Relaxed structures from a DFT study of the Si vacancy at the 90° Shockley partial in Si (Fd-3m)

They can include metastable forms and reference structures, such as a clean host or a free molecule. Learned potentials proposed many of the starting structures, and made any amorphous part.

The defect in the dipole's cell (Si575), relaxed in r2SCAN:
575
Lattice="18.8433 -18.9121 -0.0004 21.0148 18.9121 -0.0003 0 0 15.3992" pbc="T T T"
Si 16.437 -13.005 0.048
Si 23.08 -12.988 0.043
Si 18.656 -12.211 0.038
Si 25.253 -12.151 0.033
Si 11.928 -9.858 0.036
Si 14.166 -9.055 0.002
Si 9.709 -5.791 0.048
Si 26.255 9.058 0.005
Si 28.496 9.852 0.038
Si 21.755 12.211 0.032
Si 17.329 13.015 0.019
Si 23.97 12.999 0.046
Si 20.999 -16.151 0.1
Si 16.52 -15.367 0.086
Si 7.478 -6.659 0.053
Si 9.7 -3.373 0.067
Si 31.787 -2.826 0.082
Si 5.068 -2.748 0.107
Si 37.832 -0.401 0.133
Si 35.312 2.74 0.097
Si 8.646 2.904 0.126
Si 30.694 3.381 0.104
Si 4.333 3.571 0.1
Si 30.706 5.795 0.066
Si 32.938 6.652 0.057
Si 17.223 15.365 0.073
Si 23.87 15.359 0.086
Si 19.4 16.168 0.075
Si 2.47 0.403 0.187
Si 35.505 0.371 0.151
Si 4.732 -0.392 0.259
Si 9.091 0.624 0.531
Si 31.25 -0.592 0.647
Si 11.364 0.632 1.421
Si 29.011 -0.623 1.529
Si 15.751 -0.393 1.689
Si 24.672 0.413 1.73
Si 30.742 -6.78 1.85
Si 26.366 -5.93 1.842
Si 26.424 -3.597 1.813
Si 13.154 -3.474 1.823
Si 19.912 -3.539 1.825
Si 28.631 -2.913 1.795
Si 15.455 -2.74 1.818
Si 22.151 -2.734 1.816
Si 22.416 -0.383 1.77
Si 18.016 0.397 1.753
Si 18.286 2.748 1.812
Si 24.963 2.758 1.842
Si 11.775 2.917 1.779
Si 20.523 3.548 1.83
Si 13.99 3.605 1.796
Si 14.049 5.946 1.83
Si 16.251 6.726 1.844
Si 15.293 -9.842 1.931
Si 21.942 -9.847 1.916
Si 28.52 -9.79 1.859
Si 17.525 -9.057 1.917
Si 24.138 -9.04 1.904
Si 17.564 -6.692 1.874
Si 24.162 -6.697 1.865
Si 32.916 -5.962 1.931
Si 13.088 -5.857 1.88
Si 19.798 -5.899 1.865
Si 27.255 3.502 1.866
Si 20.631 5.907 1.864
Si 27.329 5.876 1.903
Si 22.864 6.7 1.88
Si 9.683 6.805 1.855
Si 16.268 9.078 1.867
Si 22.899 9.063 1.915
Si 11.904 9.817 1.856
Si 25.131 9.848 1.933
Si 18.473 9.858 1.901
Si 18.434 12.212 1.936
Si 17.669 -16.149 2.015
Si 19.872 -15.356 2.014
Si 13.084 -13.02 1.988
Si 19.774 -13 1.969
Si 15.311 -12.214 1.97
Si 21.973 -12.202 1.961
Si 10.815 -9.031 1.964
Si 10.83 -6.624 1.963
Si 6.323 -5.891 1.984
Si 32.863 -3.631 1.983
Si 6.25 -3.516 2.018
Si 34.991 -2.753 2.021
Si 8.47 -2.649 2.029
Si 5.433 2.771 2.035
Si 34.166 3.521 2.025
Si 7.563 3.665 2.038
Si 7.504 5.997 1.964
Si 29.59 6.63 1.98
Si 29.609 9.033 1.969
Si 25.109 12.219 1.965
Si 20.632 13.007 1.954
Si 20.524 15.364 1.995
Si 22.723 16.154 2.011
Si 1.365 -0.402 2.082
Si 38.946 0.398 2.059
Si 31.945 2.668 2.058
Si 34.593 -0.412 2.187
Si 5.803 0.424 2.205
Si 8.085 -0.31 2.389
Si 32.331 0.343 2.444
Si 12.379 -0.301 3.419
Si 28.026 0.319 3.497
Si 25.742 -0.395 3.632
Si 14.677 0.41 3.592
Si 29.647 -3.748 3.735
Si 16.559 -3.539 3.749
Si 18.822 -2.749 3.748
Si 25.424 -2.74 3.73
Si 12.03 -2.646 3.741
Si 19.088 -0.397 3.69
Si 21.342 0.41 3.701
Si 14.996 2.757 3.715
Si 17.218 3.549 3.738
Si 10.77 3.761 3.731
Si 18.636 -9.844 3.848
Si 25.222 -9.824 3.834
Si 20.851 -9.049 3.837
Si 27.419 -9.049 3.788
Si 14.201 -6.67 3.81
Si 20.885 -6.69 3.797
Si 27.425 -6.729 3.77
Si 29.644 -6.052 3.765
Si 16.457 -5.903 3.796
Si 23.099 -5.886 3.786
Si 23.204 -3.53 3.75
Si 28.389 2.662 3.772
Si 21.605 2.762 3.756
Si 23.864 3.553 3.77
Si 17.317 5.909 3.769
Si 23.967 5.915 3.806
Si 10.776 6.067 3.768
Si 12.996 6.743 3.765
Si 19.538 6.698 3.79
Si 26.22 6.686 3.828
Si 13.001 9.063 3.781
Si 19.57 9.055 3.821
Si 15.198 9.837 3.812
Si 21.785 9.851 3.841
Si 15.173 12.167 3.844
Si 20.992 -16.154 3.946
Si 16.545 -15.353 3.942
Si 16.45 -12.993 3.9
Si 23.075 -12.993 3.893
Si 18.665 -12.205 3.891
Si 25.249 -12.158 3.884
Si 11.93 -9.855 3.89
Si 14.169 -9.053 3.854
Si 7.478 -6.66 3.908
Si 9.709 -5.791 3.901
Si 9.699 -3.372 3.919
Si 31.774 -2.876 3.922
Si 4.328 3.566 3.948
Si 30.713 5.792 3.917
Si 32.945 6.657 3.912
Si 26.253 9.063 3.859
Si 28.497 9.85 3.897
Si 21.754 12.211 3.873
Si 17.347 12.996 3.872
Si 23.969 13 3.891
Si 17.254 15.347 3.925
Si 23.872 15.36 3.928
Si 19.425 16.16 3.935
Si 5.068 -2.747 3.95
Si 37.941 -0.397 4.024
Si 2.456 0.399 4.017
Si 35.349 2.755 3.959
Si 8.643 2.899 3.976
Si 30.72 3.378 3.953
Si 4.722 -0.392 4.095
Si 35.689 0.401 4.074
Si 31.329 -0.611 4.412
Si 9.087 0.621 4.382
Si 29.069 -0.615 5.329
Si 11.359 0.631 5.272
Si 15.755 -0.393 5.545
Si 28.65 -2.902 5.638
Si 22.421 -0.384 5.622
Si 18.021 0.399 5.614
Si 24.68 0.409 5.579
Si 11.773 2.915 5.632
Si 28.517 -9.797 5.71
Si 30.739 -6.789 5.697
Si 17.562 -6.694 5.727
Si 24.165 -6.693 5.715
Si 13.089 -5.858 5.732
Si 19.795 -5.9 5.719
Si 26.37 -5.924 5.691
Si 26.435 -3.586 5.658
Si 13.155 -3.475 5.675
Si 19.905 -3.54 5.68
Si 15.458 -2.741 5.67
Si 22.14 -2.733 5.673
Si 18.283 2.752 5.664
Si 24.971 2.754 5.686
Si 20.521 3.55 5.685
Si 27.27 3.49 5.699
Si 13.988 3.602 5.65
Si 14.049 5.942 5.689
Si 20.627 5.91 5.716
Si 27.335 5.866 5.746
Si 16.256 6.707 5.705
Si 22.86 6.702 5.734
Si 9.681 6.799 5.706
Si 16.281 9.05 5.736
Si 11.901 9.809 5.705
Si 13.087 -13.029 5.841
Si 19.78 -12.996 5.822
Si 15.313 -12.217 5.823
Si 21.978 -12.199 5.813
Si 15.293 -9.845 5.783
Si 21.944 -9.844 5.768
Si 17.525 -9.058 5.77
Si 10.815 -9.036 5.819
Si 24.14 -9.037 5.756
Si 10.83 -6.627 5.815
Si 32.923 -5.996 5.773
Si 6.317 -5.884 5.833
Si 32.871 -3.671 5.807
Si 7.501 5.993 5.815
Si 29.6 6.601 5.842
Si 29.613 9.016 5.827
Si 22.895 9.065 5.766
Si 18.482 9.844 5.752
Si 25.126 9.851 5.785
Si 18.454 12.193 5.784
Si 25.104 12.222 5.816
Si 20.647 12.998 5.806
Si 20.553 15.354 5.844
Si 17.686 -16.146 5.874
Si 19.883 -15.351 5.869
Si 6.243 -3.511 5.868
Si 34.999 -2.778 5.855
Si 8.465 -2.647 5.879
Si 1.414 -0.401 5.949
Si 39.027 0.409 5.937
Si 31.958 2.639 5.912
Si 5.428 2.769 5.885
Si 34.175 3.511 5.88
Si 7.559 3.661 5.888
Si 22.744 16.152 5.863
Si 34.641 -0.433 6.019
Si 5.787 0.42 6.053
Si 8.074 -0.309 6.238
Si 32.377 0.307 6.247
Si 12.376 -0.303 7.268
Si 28.065 0.326 7.321
Si 14.671 0.408 7.441
Si 19.107 -0.396 7.549
Si 25.777 -0.393 7.472
Si 27.419 -9.048 7.638
Si 20.89 -6.689 7.648
Si 27.425 -6.73 7.618
Si 29.642 -6.056 7.612
Si 16.455 -5.905 7.648
Si 23.106 -5.883 7.638
Si 29.653 -3.756 7.579
Si 16.561 -3.54 7.603
Si 23.211 -3.526 7.599
Si 18.825 -2.749 7.605
Si 25.432 -2.733 7.575
Si 12.028 -2.646 7.59
Si 21.375 0.406 7.568
Si 28.397 2.659 7.612
Si 14.996 2.753 7.567
Si 21.614 2.76 7.607
Si 17.218 3.545 7.594
Si 23.874 3.545 7.619
Si 10.768 3.764 7.583
Si 17.32 5.903 7.63
Si 10.775 6.071 7.621
Si 19.537 6.699 7.645
Si 12.993 6.753 7.62
Si 12.998 9.077 7.638
Si 23.077 -12.992 7.745
Si 18.664 -12.207 7.744
Si 25.25 -12.157 7.735
Si 11.928 -9.87 7.742
Si 18.637 -9.847 7.7
Si 25.223 -9.823 7.685
Si 14.165 -9.061 7.705
Si 20.853 -9.049 7.689
Si 14.2 -6.676 7.662
Si 9.707 -5.789 7.749
Si 31.795 -2.935 7.734
Si 23.97 5.91 7.655
Si 26.223 6.676 7.674
Si 19.571 9.056 7.679
Si 26.253 9.058 7.706
Si 15.2 9.837 7.667
Si 21.785 9.851 7.696
Si 28.493 9.858 7.739
Si 15.182 12.169 7.696
Si 21.755 12.211 7.732
Si 17.363 12.977 7.712
Si 23.969 13.001 7.747
Si 17.289 15.319 7.743
Si 20.997 -16.153 7.804
Si 16.544 -15.361 7.797
Si 16.449 -13.002 7.753
Si 7.475 -6.655 7.753
Si 9.697 -3.371 7.768
Si 5.067 -2.746 7.809
Si 35.351 2.73 7.813
Si 8.642 2.902 7.827
Si 30.742 3.285 7.843
Si 4.331 3.568 7.802
Si 30.724 5.737 7.784
Si 32.941 6.634 7.765
Si 23.871 15.361 7.789
Si 19.448 16.154 7.773
Si 37.97 -0.403 7.865
Si 2.466 0.401 7.894
Si 35.724 0.383 7.902
Si 4.728 -0.391 7.962
Si 31.38 -0.672 8.198
Si 9.083 0.622 8.23
Si 11.357 0.63 9.12
Si 29.136 -0.589 9.153
Si 15.75 -0.394 9.391
Si 26.383 -5.906 9.539
Si 26.448 -3.57 9.503
Si 13.152 -3.475 9.524
Si 19.917 -3.54 9.533
Si 28.655 -2.857 9.463
Si 15.454 -2.741 9.519
Si 22.162 -2.733 9.53
Si 22.48 -0.387 9.489
Si 18.015 0.397 9.458
Si 24.774 0.396 9.462
Si 18.286 2.748 9.515
Si 24.985 2.749 9.539
Si 11.772 2.914 9.481
Si 27.278 3.479 9.549
Si 13.987 3.601 9.499
Si 20.524 3.55 9.533
Si 14.049 5.942 9.537
Si 15.279 -9.871 9.633
Si 21.95 -9.841 9.619
Si 28.523 -9.781 9.562
Si 17.515 -9.072 9.62
Si 24.147 -9.028 9.606
Si 30.742 -6.752 9.556
Si 17.56 -6.702 9.577
Si 24.177 -6.684 9.567
Si 32.932 -5.988 9.626
Si 13.087 -5.858 9.58
Si 19.797 -5.903 9.569
Si 32.901 -3.661 9.645
Si 20.63 5.91 9.567
Si 27.337 5.86 9.595
Si 16.254 6.714 9.56
Si 22.863 6.7 9.582
Si 9.684 6.812 9.559
Si 16.276 9.061 9.596
Si 22.897 9.064 9.617
Si 11.901 9.836 9.564
Si 25.129 9.848 9.634
Si 18.478 9.851 9.609
Si 18.445 12.202 9.648
Si 17.681 -16.153 9.73
Si 19.88 -15.354 9.722
Si 13.055 -13.097 9.69
Si 19.78 -12.997 9.675
Si 15.288 -12.256 9.672
Si 21.979 -12.196 9.665
Si 10.814 -9.032 9.663
Si 10.829 -6.625 9.662
Si 6.319 -5.886 9.684
Si 6.245 -3.513 9.721
Si 35.058 -2.826 9.674
Si 8.466 -2.647 9.73
Si 5.434 2.773 9.738
Si 34.132 3.407 9.738
Si 7.563 3.668 9.741
Si 7.506 6.002 9.667
Si 29.594 6.625 9.666
Si 29.609 9.03 9.661
Si 25.107 12.22 9.667
Si 20.641 13.001 9.663
Si 20.536 15.356 9.707
Si 22.731 16.153 9.723
Si 34.727 -0.497 9.836
Si 1.392 -0.401 9.817
Si 38.986 0.397 9.815
Si 31.935 2.399 9.844
Si 5.798 0.425 9.91
Si 8.081 -0.309 10.091
Si 32.431 -0.127 10.167
Si 12.375 -0.303 11.116
Si 28.299 0.301 11.263
Si 14.671 0.408 11.289
Si 16.559 -3.541 11.449
Si 29.786 -3.516 11.401
Si 18.822 -2.75 11.449
Si 25.476 -2.728 11.44
Si 12.028 -2.646 11.44
Si 31.899 -2.466 11.39
Si 19.098 -0.398 11.386
Si 25.917 -0.402 11.363
Si 21.36 0.407 11.394
Si 14.996 2.754 11.415
Si 17.218 3.545 11.442
Si 10.77 3.764 11.432
Si 18.635 -9.849 11.549
Si 25.254 -9.784 11.534
Si 20.852 -9.047 11.538
Si 27.455 -8.981 11.486
Si 14.201 -6.675 11.509
Si 20.896 -6.686 11.498
Si 27.49 -6.639 11.465
Si 16.455 -5.906 11.495
Si 23.116 -5.876 11.489
Si 29.711 -5.881 11.455
Si 23.24 -3.519 11.457
Si 28.408 2.667 11.471
Si 21.615 2.76 11.453
Si 23.876 3.547 11.464
Si 17.32 5.904 11.48
Si 23.971 5.91 11.502
Si 10.777 6.07 11.469
Si 19.537 6.7 11.495
Si 26.225 6.676 11.521
Si 12.995 6.75 11.466
Si 12.999 9.073 11.483
Si 19.57 9.058 11.531
Si 15.191 9.856 11.526
Si 21.785 9.851 11.546
Si 16.53 -15.372 11.647
Si 16.438 -13.012 11.603
Si 23.091 -12.975 11.595
Si 18.656 -12.211 11.592
Si 25.266 -12.128 11.585
Si 11.93 -9.862 11.584
Si 14.166 -9.059 11.551
Si 7.477 -6.658 11.603
Si 9.707 -5.79 11.598
Si 9.698 -3.372 11.618
Si 30.71 3.379 11.626
Si 30.718 5.793 11.592
Si 32.942 6.647 11.601
Si 26.255 9.056 11.555
Si 28.495 9.853 11.587
Si 15.159 12.196 11.566
Si 21.755 12.21 11.584
Si 17.345 12.99 11.582
Si 23.969 12.999 11.597
Si 17.248 15.334 11.633
Si 23.87 15.359 11.64
Si 19.418 16.155 11.642
Si 21.004 -16.146 11.654
Si 5.066 -2.746 11.658
Si 2.47 0.405 11.744
Si 35.335 2.709 11.668
Si 8.644 2.902 11.677
Si 4.339 3.579 11.652
Si 4.73 -0.391 11.811
Si 37.907 -0.409 11.755
Si 35.619 0.351 11.81
Si 9.088 0.623 12.082
Si 11.36 0.631 12.971
Si 15.751 -0.395 13.238
Si 29.343 -0.475 13.254
Si 22.447 -0.386 13.307
Si 18.016 0.397 13.302
Si 24.723 0.399 13.258
Si 11.774 2.915 13.33
Si 13.989 3.602 13.348
Si 28.526 -9.773 13.405
Si 17.559 -6.701 13.425
Si 24.201 -6.662 13.414
Si 30.736 -6.736 13.378
Si 13.087 -5.858 13.428
Si 19.794 -5.903 13.415
Si 26.416 -5.871 13.392
Si 32.871 -5.835 13.431
Si 13.153 -3.476 13.372
Si 19.911 -3.542 13.376
Si 26.537 -3.523 13.363
Si 32.792 -3.442 13.419
Si 28.775 -2.781 13.365
Si 15.455 -2.741 13.367
Si 22.151 -2.734 13.368
Si 18.286 2.747 13.362
Si 24.979 2.748 13.384
Si 20.524 3.55 13.379
Si 27.274 3.482 13.403
Si 14.05 5.942 13.386
Si 20.631 5.909 13.415
Si 27.336 5.861 13.443
Si 16.254 6.715 13.408
Si 22.863 6.7 13.43
Si 9.687 6.818 13.403
Si 16.274 9.062 13.442
Si 11.904 9.85 13.394
Si 13.051 -13.069 13.534
Si 19.782 -12.992 13.52
Si 15.286 -12.244 13.519
Si 21.982 -12.189 13.511
Si 15.28 -9.863 13.481
Si 21.958 -9.831 13.465
Si 17.515 -9.069 13.467
Si 10.814 -9.035 13.51
Si 24.158 -9.012 13.454
Si 10.83 -6.627 13.51
Si 6.32 -5.887 13.533
Si 34.978 -2.738 13.549
Si 7.509 6.005 13.514
Si 29.596 6.617 13.516
Si 29.61 9.025 13.512
Si 22.898 9.063 13.466
Si 25.13 9.848 13.483
Si 18.476 9.853 13.46
Si 18.441 12.205 13.502
Si 25.108 12.219 13.516
Si 20.638 13.001 13.513
Si 17.682 -16.149 13.575
Si 19.881 -15.349 13.569
Si 6.246 -3.514 13.57
Si 8.467 -2.648 13.579
Si 34.323 -0.458 13.65
Si 31.837 2.604 13.585
Si 5.436 2.774 13.586
Si 34.107 3.45 13.567
Si 7.565 3.67 13.588
Si 20.532 15.356 13.557
Si 22.728 16.152 13.57
Si 1.393 -0.401 13.661
Si 38.991 0.404 13.655
Si 5.801 0.425 13.758
Si 8.084 -0.309 13.941
Si 31.739 0.216 13.87
Si 12.378 -0.303 14.966
Si 28.02 0.339 15.077
Si 14.673 0.408 15.138
Si 19.097 -0.398 15.233
Si 25.745 -0.391 15.189
Si 21.358 0.408 15.237
Si 27.426 -9.036 15.336
Si 20.892 -6.69 15.343
Si 27.437 -6.715 15.32
Si 29.655 -6.038 15.315
Si 16.455 -5.904 15.344
Si 23.109 -5.882 15.332
Si 29.679 -3.735 15.301
Si 16.559 -3.539 15.298
Si 23.223 -3.527 15.291
Si 18.823 -2.749 15.296
Si 25.451 -2.735 15.272
Si 12.03 -2.647 15.289
Si 28.369 2.675 15.346
Si 14.997 2.753 15.264
Si 21.612 2.76 15.301
Si 17.219 3.543 15.289
Si 23.872 3.547 15.311
Si 10.772 3.768 15.28
Si 17.321 5.902 15.325
Si 10.778 6.076 15.315
Si 19.538 6.698 15.343
Si 12.995 6.761 15.31
Si 12.996 9.086 15.321
Si 15.179 9.896 15.344
Si 18.634 -9.849 15.396
Si 25.229 -9.815 15.383
Si 20.852 -9.049 15.384
Si 14.2 -6.672 15.358
Si 23.971 5.91 15.35
Si 26.224 6.678 15.371
Si 19.571 9.056 15.378
Si 21.786 9.851 15.394
Si 15.134 12.251 15.36
